Relaxed structures from a DFT study of Zr on Mo's site at the 1/2⟨111⟩ edge dislocation in Mo (Im-3m)

They can include metastable forms and reference structures, such as a clean host or a free molecule. Learned potentials proposed many of the starting structures, and made any amorphous part.

The defect in the dipole's cell (Mo608Zr), relaxed in PBEsol with the first 432 atoms held:
609
Lattice="39.4671 0 0 0.48 30.9928 -2.5555 0 0 7.6665" pbc="T T T"
Mo 0.737 15.525 -1.279
Mo 19.166 15.548 -1.276
Mo 3.352 15.666 -1.283
Mo 16.553 15.688 -1.271
Mo 5.978 15.79 -1.285
Mo 13.926 15.808 -1.269
Mo 8.623 15.868 -1.281
Mo 11.278 15.875 -1.274
Mo 19.305 20.083 -1.265
Mo 3.249 20.169 -1.292
Mo 16.651 20.191 -1.264
Mo 5.921 20.255 -1.288
Mo 8.605 20.305 -1.281
Mo 11.294 20.31 -1.274
Mo 13.979 20.27 -1.267
Mo 3.116 24.606 -1.279
Mo 16.776 24.633 -1.279
Mo 5.853 24.684 -1.278
Mo 8.585 24.732 -1.278
Mo 11.314 24.739 -1.277
Mo 14.043 24.704 -1.277
Mo 19.711 28.874 -1.284
Mo 2.982 28.958 -1.275
Mo 16.897 29.002 -1.282
Mo 5.782 29.067 -1.276
Mo 8.563 29.141 -1.276
Mo 14.105 29.103 -1.283
Mo 11.332 29.156 -1.281
Mo 7.921 9.15 -0.061
Mo 0.536 0.027 -0.001
Mo 17.433 0.123 -0.001
Mo 3.369 0.162 -0.002
Mo 6.193 0.287 -0.003
Mo 14.602 0.259 -0.001
Mo 8.998 0.365 -0.001
Mo 11.792 0.355 -0.001
Mo 26 4.092 0.002
Mo 28.751 4.053 -0.001
Mo 31.499 4.063 -0.003
Mo 34.255 4.121 -0.004
Mo 23.237 4.174 0.003
Mo 37.024 4.211 -0.005
Mo 0.342 4.321 -0.009
Mo 20.457 4.281 0.006
Mo 3.151 4.448 -0.015
Mo 17.654 4.41 0.012
Mo 6.005 4.602 -0.018
Mo 14.806 4.567 0.015
Mo 11.882 4.737 0
Mo 8.942 4.756 -0.001
Mo 26.061 8.509 -0.007
Mo 28.769 8.474 -0.003
Mo 31.477 8.481 0.001
Mo 34.185 8.527 0.005
Mo 23.36 8.578 -0.009
Mo 36.887 8.604 0.007
Mo 20.668 8.673 -0.008
Mo 39.581 8.703 0.005
Mo 2.783 8.817 0
Mo 17.996 8.785 -0.003
Mo 15.368 8.926 0.015
Mo 5.402 8.957 -0.021
Mo 10.372 9.237 0.008
Mo 28.786 12.909 -0.006
Mo 31.459 12.915 0.003
Mo 26.12 12.958 -0.013
Mo 34.122 12.977 0.009
Mo 23.472 13.054 -0.015
Mo 36.768 13.08 0.011
Mo 20.845 13.179 -0.012
Mo 39.395 13.207 0.009
Mo 2.541 13.349 0.006
Mo 18.233 13.32 -0.008
Mo 5.145 13.5 0.004
Mo 15.631 13.474 -0.004
Mo 7.76 13.626 0.002
Mo 13.021 13.609 -0.001
Mo 10.391 13.67 0
Mo 20.969 17.727 0.007
Mo 39.271 17.75 -0.011
Mo 2.426 17.883 -0.013
Mo 18.353 17.864 0.012
Mo 5.066 17.995 -0.012
Mo 15.719 17.981 0.014
Mo 7.724 18.072 -0.007
Mo 10.396 18.096 0.002
Mo 13.065 18.064 0.01
Mo 2.286 22.367 -0.008
Mo 15.813 22.448 0.007
Mo 18.508 22.36 0.006
Mo 4.986 22.452 -0.007
Mo 7.693 22.509 -0.004
Mo 10.401 22.529 0.001
Mo 13.109 22.507 0.004
Mo 2.124 26.756 0.004
Mo 18.688 26.756 -0.007
Mo 4.898 26.854 0.002
Mo 7.657 26.924 0.001
Mo 10.407 26.95 0
Mo 13.156 26.926 -0.003
Mo 15.914 26.857 -0.004
Mo 21.696 30.924 -0.001
Mo 38.594 30.931 -0.001
Mo 12.836 9.119 0.058
Mo 4.847 6.682 1.25
Mo 7.726 6.818 1.226
Mo 22.242 2.038 1.281
Mo 36.157 2.006 1.274
Mo 38.969 2.127 1.272
Mo 19.421 2.17 1.283
Mo 2.33 2.26 1.269
Mo 16.58 2.319 1.285
Mo 5.179 2.408 1.269
Mo 8.033 2.543 1.271
Mo 13.721 2.477 1.281
Mo 10.875 2.571 1.279
Mo 25.12 6.316 1.276
Mo 27.85 6.268 1.276
Mo 30.578 6.262 1.276
Mo 33.309 6.298 1.277
Mo 22.385 6.396 1.278
Mo 36.044 6.367 1.277
Mo 19.643 6.496 1.283
Mo 38.785 6.46 1.275
Mo 2.066 6.567 1.267
Mo 16.886 6.612 1.296
Mo 14.068 6.742 1.31
Mo 11.056 6.852 1.3
Mo 27.882 10.699 1.27
Mo 30.571 10.69 1.277
Mo 33.258 10.725 1.284
Mo 22.534 10.842 1.262
Mo 25.2 10.752 1.264
Mo 35.934 10.801 1.29
Mo 38.594 10.906 1.29
Mo 1.764 11.03 1.288
Mo 19.887 10.957 1.265
Mo 17.268 11.093 1.27
Mo 4.369 11.178 1.281
Mo 14.681 11.264 1.281
Mo 6.945 11.353 1.271
Mo 12.107 11.42 1.286
Mo 9.524 11.462 1.274
Mo 22.646 15.356 1.27
Mo 38.463 15.43 1.279
Mo 20.036 15.499 1.276
Mo 1.608 15.573 1.275
Mo 17.425 15.642 1.284
Mo 4.225 15.71 1.271
Mo 6.857 15.822 1.271
Mo 14.804 15.772 1.287
Mo 9.509 15.879 1.276
Mo 12.163 15.86 1.284
Mo 1.477 20.097 1.264
Mo 4.138 20.201 1.263
Mo 14.872 20.248 1.29
Mo 17.538 20.157 1.291
Mo 6.814 20.276 1.27
Mo 9.502 20.311 1.276
Mo 12.19 20.302 1.284
Mo 4.029 24.635 1.277
Mo 17.689 24.604 1.276
Mo 6.765 24.704 1.276
Mo 9.495 24.739 1.278
Mo 12.223 24.732 1.278
Mo 14.953 24.684 1.278
Mo 1.106 28.876 1.282
Mo 3.917 28.997 1.28
Mo 17.833 28.961 1.272
Mo 6.712 29.097 1.28
Mo 12.255 29.145 1.275
Mo 15.033 29.074 1.272
Mo 9.486 29.154 1.278
Mo 37.95 4.246 2.55
Mo 1.275 4.361 2.545
Mo 4.096 4.495 2.539
Mo 6.971 4.659 2.537
Mo 26.964 8.493 2.55
Mo 21.564 8.639 2.547
Mo 24.26 8.552 2.547
Mo 6.254 9.014 2.521
Mo 8.748 9.203 2.507
Mo 27.007 12.936 2.544
Mo 24.353 13.019 2.54
Mo 21.718 13.135 2.542
Mo 19.102 13.271 2.546
Mo 0.676 17.796 2.544
Mo 3.303 17.923 2.542
Mo 5.95 18.025 2.544
Mo 3.185 22.398 2.547
Mo 5.887 22.475 2.549
Mo 19.617 26.718 2.547
Mo 1.48 0.072 2.554
Mo 18.378 0.075 2.554
Mo 4.312 0.206 2.554
Mo 15.544 0.216 2.554
Mo 7.13 0.321 2.553
Mo 12.727 0.331 2.556
Mo 9.93 0.373 2.554
Mo 24.16 4.143 2.558
Mo 26.917 4.074 2.557
Mo 29.666 4.051 2.554
Mo 32.417 4.078 2.552
Mo 35.176 4.148 2.552
Mo 21.386 4.243 2.561
Mo 18.592 4.365 2.566
Mo 15.761 4.51 2.57
Mo 12.871 4.684 2.567
Mo 9.923 4.78 2.555
Mo 29.671 8.472 2.554
Mo 32.38 8.492 2.558
Mo 35.087 8.55 2.561
Mo 37.787 8.635 2.562
Mo 1.008 8.739 2.56
Mo 18.882 8.746 2.551
Mo 3.665 8.86 2.552
Mo 16.235 8.876 2.562
Mo 13.665 9.045 2.599
Mo 11.18 9.222 2.593
Mo 29.677 12.905 2.552
Mo 32.348 12.93 2.561
Mo 35.006 13.008 2.566
Mo 37.646 13.12 2.566
Mo 0.801 13.253 2.564
Mo 3.409 13.399 2.561
Mo 16.498 13.422 2.551
Mo 6.015 13.547 2.559
Mo 13.892 13.569 2.553
Mo 8.635 13.652 2.557
Mo 11.269 13.661 2.556
Mo 19.227 17.82 2.566
Mo 16.6 17.945 2.569
Mo 13.952 18.041 2.567
Mo 8.614 18.086 2.55
Mo 11.287 18.092 2.56
Mo 19.405 22.326 2.561
Mo 16.712 22.421 2.562
Mo 8.596 22.52 2.553
Mo 11.304 22.526 2.557
Mo 14.012 22.491 2.56
Mo 3.05 26.791 2.558
Mo 16.837 26.826 2.55
Mo 5.819 26.882 2.557
Mo 8.574 26.938 2.556
Mo 11.323 26.948 2.554
Mo 14.074 26.907 2.552
Mo 39.539 30.976 2.555
Mo 23.177 1.997 3.836
Mo 37.092 2.045 3.829
Mo 20.364 2.124 3.837
Mo 0.443 2.17 3.827
Mo 3.277 2.308 3.824
Mo 17.53 2.267 3.84
Mo 14.674 2.425 3.839
Mo 6.132 2.458 3.825
Mo 8.98 2.568 3.826
Mo 11.822 2.555 3.837
Mo 26.031 6.296 3.831
Mo 28.759 6.262 3.831
Mo 31.488 6.269 3.831
Mo 34.22 6.318 3.832
Mo 23.297 6.366 3.832
Mo 36.957 6.397 3.832
Mo 0.233 6.494 3.828
Mo 20.558 6.461 3.835
Mo 2.987 6.605 3.816
Mo 17.809 6.572 3.845
Mo 5.788 6.724 3.801
Mo 8.73 6.847 3.791
Mo 26.093 10.73 3.821
Mo 28.778 10.691 3.827
Mo 31.467 10.697 3.834
Mo 34.152 10.747 3.842
Mo 23.421 10.809 3.817
Mo 36.823 10.834 3.845
Mo 20.767 10.916 3.819
Mo 39.476 10.945 3.845
Mo 18.138 11.045 3.824
Mo 2.636 11.076 3.842
Mo 5.231 11.236 3.833
Mo 15.54 11.203 3.832
Mo 7.805 11.399 3.826
Mo 12.967 11.376 3.841
Mo 10.387 11.468 3.835
Mo 23.518 15.311 3.824
Mo 36.719 15.337 3.837
Mo 20.905 15.451 3.829
Mo 39.334 15.478 3.833
Mo 2.48 15.62 3.828
Mo 18.296 15.595 3.837
Mo 15.679 15.732 3.841
Mo 5.101 15.752 3.825
Mo 7.739 15.848 3.828
Mo 13.045 15.837 3.841
Mo 10.394 15.881 3.835
Mo 2.362 20.134 3.819
Mo 18.423 20.121 3.846
Mo 5.028 20.23 3.821
Mo 15.762 20.221 3.846
Mo 7.709 20.293 3.827
Mo 10.398 20.313 3.834
Mo 13.085 20.288 3.841
Mo 2.202 24.575 3.833
Mo 18.602 24.572 3.83
Mo 4.942 24.661 3.832
Mo 7.675 24.72 3.832
Mo 10.405 24.741 3.833
Mo 13.133 24.72 3.833
Mo 15.864 24.66 3.832
Mo 2.045 28.918 3.836
Mo 18.771 28.919 3.827
Mo 4.851 29.034 3.835
Mo 15.964 29.04 3.828
Mo 7.638 29.122 3.835
Mo 13.179 29.128 3.829
Mo 10.409 29.159 3.832
Mo 15.018 6.695 3.86
Mo 12.106 6.833 3.881
Mo 19.324 0.027 5.11
Mo 2.425 0.117 5.11
Mo 5.254 0.248 5.109
Mo 16.488 0.17 5.109
Mo 8.065 0.348 5.109
Mo 13.663 0.298 5.111
Mo 10.86 0.369 5.109
Mo 25.081 4.116 5.113
Mo 27.834 4.061 5.111
Mo 30.582 4.054 5.108
Mo 33.335 4.097 5.107
Mo 22.313 4.207 5.115
Mo 36.099 4.179 5.106
Mo 19.526 4.322 5.119
Mo 38.878 4.283 5.103
Mo 2.211 4.403 5.099
Mo 5.047 4.546 5.093
Mo 16.71 4.458 5.126
Mo 13.843 4.626 5.127
Mo 7.948 4.712 5.099
Mo 10.895 4.772 5.108
Mo 25.16 8.528 5.103
Mo 27.866 8.482 5.106
Mo 30.574 8.474 5.11
Mo 33.283 8.508 5.114
Mo 22.462 8.607 5.102
Mo 35.988 8.576 5.117
Mo 19.774 8.708 5.104
Mo 38.685 8.668 5.117
Mo 1.898 8.776 5.114
Mo 17.114 8.829 5.112
Mo 4.54 8.907 5.101
Mo 14.512 8.981 5.139
Mo 7.095 9.082 5.061
Mo 9.574 9.234 5.087
Mo 27.895 12.919 5.101
Mo 30.568 12.907 5.111
Mo 25.235 12.986 5.096
Mo 33.236 12.951 5.118
Mo 35.888 13.042 5.121
Mo 22.594 13.093 5.096
Mo 19.972 13.224 5.099
Mo 38.521 13.163 5.121
Mo 1.672 13.3 5.119
Mo 4.277 13.45 5.115
Mo 17.365 13.37 5.104
Mo 14.762 13.523 5.107
Mo 6.886 13.59 5.114
Mo 12.146 13.64 5.111
Mo 9.513 13.667 5.112
Mo 1.55 17.84 5.099
Mo 20.099 17.774 5.12
Mo 17.478 17.906 5.124
Mo 4.184 17.96 5.098
Mo 14.837 18.013 5.123
Mo 6.836 18.051 5.101
Mo 9.504 18.094 5.109
Mo 12.177 18.081 5.118
Mo 1.388 22.334 5.103
Mo 4.085 22.426 5.103
Mo 17.611 22.392 5.118
Mo 6.79 22.494 5.105
Mo 9.499 22.527 5.11
Mo 12.207 22.519 5.113
Mo 14.913 22.471 5.117
Mo 1.196 26.72 5.116
Mo 3.974 26.824 5.113
Mo 17.761 26.792 5.105
Mo 6.739 26.905 5.112
Mo 9.491 26.947 5.111
Mo 12.239 26.94 5.108
Mo 14.993 26.884 5.107
Mo 20.75 30.972 5.11
Mo 12.011 9.179 5.168
Mo 6.746 6.771 6.35
Mo 21.304 2.08 6.392
Mo 38.03 2.085 6.383
Mo 1.385 2.214 6.382
Mo 18.477 2.218 6.394
Mo 4.227 2.357 6.38
Mo 15.628 2.372 6.396
Mo 7.084 2.505 6.384
Mo 12.77 2.521 6.391
Mo 9.927 2.575 6.386
Mo 24.209 6.34 6.387
Mo 26.94 6.28 6.386
Mo 29.668 6.26 6.387
Mo 32.398 6.281 6.387
Mo 35.132 6.341 6.387
Mo 21.472 6.427 6.389
Mo 37.871 6.428 6.387
Mo 1.149 6.53 6.381
Mo 18.727 6.533 6.397
Mo 3.913 6.644 6.367
Mo 15.956 6.653 6.412
Mo 13.098 6.794 6.433
Mo 9.837 6.851 6.375
Mo 26.987 10.712 6.378
Mo 29.674 10.688 6.385
Mo 32.363 10.709 6.392
Mo 24.31 10.779 6.374
Mo 35.044 10.772 6.399
Mo 21.649 10.878 6.373
Mo 37.71 10.868 6.401
Mo 0.888 10.987 6.401
Mo 19.011 11 6.377
Mo 3.505 11.125 6.396
Mo 16.403 11.146 6.383
Mo 6.089 11.297 6.385
Mo 13.826 11.325 6.396
Mo 8.665 11.438 6.381
Mo 11.248 11.452 6.396
Mo 21.775 15.403 6.383
Mo 37.592 15.383 6.391
Mo 29.688 19.507 -1.28
Mo 27.106 19.622 -1.29
Mo 32.285 19.578 -1.267
Mo 24.534 19.8 -1.276
Mo 34.846 19.766 -1.282
Mo 37.44 19.926 -1.289
Mo 21.935 19.954 -1.269
Mo 0.597 20.058 -1.292
Mo 27.915 24.183 -1.312
Mo 25.033 24.308 -1.3
Mo 34.299 24.28 -1.252
Mo 22.259 24.427 -1.291
Mo 37.092 24.397 -1.267
Mo 19.513 24.537 -1.282
Mo 39.841 24.508 -1.276
Mo 28.246 28.446 -1.289
Mo 31.098 28.438 -1.269
Mo 33.944 28.547 -1.271
Mo 25.386 28.589 -1.288
Mo 22.537 28.736 -1.287
Mo 36.803 28.7 -1.27
Mo 39.632 28.833 -1.274
Mo 31.376 24.134 -1.181
Mo 28.9 21.765 -0.052
Mo 28.8 17.326 0
Mo 31.44 17.334 -0.004
Mo 26.175 17.428 -0.002
Mo 34.065 17.446 -0.003
Mo 23.574 17.579 0.004
Mo 36.666 17.602 -0.008
Mo 26.416 21.964 -0.032
Mo 33.825 21.984 0.023
Mo 23.838 22.125 -0.004
Mo 36.413 22.141 -0.002
Mo 21.19 22.252 0.003
Mo 39.067 22.263 -0.007
Mo 30.143 26.217 -0.001
Mo 27.162 26.341 -0.014
Mo 33.122 26.353 0.012
Mo 24.296 26.501 -0.017
Mo 35.984 26.512 0.013
Mo 21.476 26.635 -0.012
Mo 38.802 26.642 0.008
Mo 30.144 30.626 -0.001
Mo 27.342 30.681 -0.001
Mo 32.945 30.687 -0.001
Mo 24.525 30.789 -0.002
Mo 35.764 30.798 0
Mo 31.335 21.78 0.052
Mo 28.923 24.131 1.177
Mo 25.976 24.268 1.246
Mo 30.586 1.849 1.275
Mo 25.039 1.931 1.279
Mo 27.82 1.857 1.279
Mo 33.361 1.904 1.275
Mo 27.907 15.137 1.269
Mo 30.564 15.113 1.278
Mo 25.266 15.226 1.267
Mo 33.218 15.175 1.284
Mo 35.849 15.29 1.284
Mo 30.552 19.509 1.275
Mo 27.955 19.564 1.262
Mo 33.134 19.64 1.284
Mo 25.395 19.745 1.276
Mo 35.708 19.821 1.271
Mo 22.804 19.906 1.284
Mo 20.186 20.042 1.289
Mo 38.311 19.972 1.265
Mo 32.369 24.191 1.309
Mo 35.239 24.319 1.296
Mo 23.177 24.387 1.262
Mo 38.01 24.436 1.286
Mo 1.29 24.542 1.278
Mo 20.428 24.502 1.271
Mo 29.186 28.435 1.268
Mo 26.342 28.537 1.268
Mo 32.039 28.453 1.286
Mo 34.899 28.599 1.286
Mo 23.482 28.69 1.267
Mo 37.747 28.744 1.284
Mo 20.65 28.83 1.27
Mo 37.534 17.652 2.547
Mo 29.727 21.653 2.508
Mo 27.266 21.909 2.512
Mo 24.715 22.076 2.541
Mo 0.493 22.3 2.547
Mo 28.157 26.273 2.539
Mo 31.151 26.294 2.524
Mo 25.239 26.454 2.532
Mo 22.413 26.592 2.542
Mo 29.68 17.316 2.553
Mo 27.046 17.385 2.555
Mo 32.317 17.363 2.552
Mo 24.44 17.528 2.557
Mo 34.932 17.498 2.55
Mo 21.839 17.68 2.562
Mo 32.166 21.842 2.607
Mo 34.678 22.042 2.567
Mo 22.078 22.213 2.559
Mo 37.293 22.186 2.553
Mo 34.078 26.404 2.572
Mo 36.927 26.557 2.569
Mo 39.733 26.682 2.561
Mo 28.28 30.648 2.553
Mo 31.075 30.635 2.555
Mo 25.466 30.748 2.555
Mo 33.88 30.715 2.555
Mo 36.708 30.843 2.555
Mo 22.638 30.88 2.555
Mo 28.743 1.848 3.834
Mo 25.97 1.898 3.835
Mo 31.51 1.861 3.83
Mo 34.293 1.937 3.83
Mo 28.791 15.12 3.828
Mo 31.45 15.127 3.835
Mo 26.143 15.191 3.822
Mo 34.097 15.209 3.84
Mo 28.817 19.52 3.823
Mo 31.424 19.528 3.839
Mo 26.25 19.682 3.824
Mo 33.991 19.701 3.838
Mo 23.672 19.857 3.838
Mo 36.572 19.877 3.824
Mo 21.062 19.999 3.843
Mo 39.186 20.016 3.819
Zr 30.151 24.068 3.836
Mo 26.914 24.223 3.787
Mo 24.108 24.349 3.811
Mo 21.342 24.465 3.825
Mo 38.928 24.473 3.838
Mo 30.142 28.433 3.833
Mo 27.288 28.492 3.82
Mo 32.996 28.501 3.843
Mo 24.436 28.638 3.823
Mo 35.849 28.648 3.841
Mo 21.592 28.784 3.825
Mo 38.691 28.79 3.839
Mo 33.363 24.233 3.873
Mo 36.162 24.359 3.851
Mo 30.561 17.318 5.109
Mo 27.923 17.352 5.11
Mo 33.194 17.4 5.107
Mo 25.307 17.477 5.112
Mo 22.707 17.629 5.116
Mo 35.8 17.55 5.105
Mo 38.402 17.702 5.101
Mo 28.072 21.829 5.054
Mo 32.972 21.928 5.146
Mo 25.566 22.024 5.092
Mo 35.534 22.093 5.119
Mo 22.96 22.171 5.109
Mo 38.177 22.226 5.104
Mo 20.299 22.289 5.116
Mo 29.135 26.291 5.141
Mo 32.13 26.283 5.125
Mo 26.204 26.391 5.092
Mo 23.352 26.547 5.093
Mo 35.042 26.466 5.131
Mo 37.865 26.6 5.12
Mo 20.544 26.677 5.101
Mo 29.212 30.633 5.109
Mo 26.409 30.707 5.109
Mo 32.008 30.653 5.111
Mo 23.581 30.835 5.11
Mo 34.823 30.757 5.11
Mo 37.651 30.887 5.11
Mo 30.507 21.657 5.161
Mo 29.665 1.843 6.388
Mo 26.895 1.875 6.391
Mo 32.436 1.88 6.385
Mo 24.11 1.962 6.39
Mo 35.222 1.969 6.386
Mo 29.678 15.111 6.384
Mo 32.335 15.148 6.394
Mo 27.023 15.16 6.378
Mo 34.974 15.247 6.396
Mo 24.391 15.267 6.379
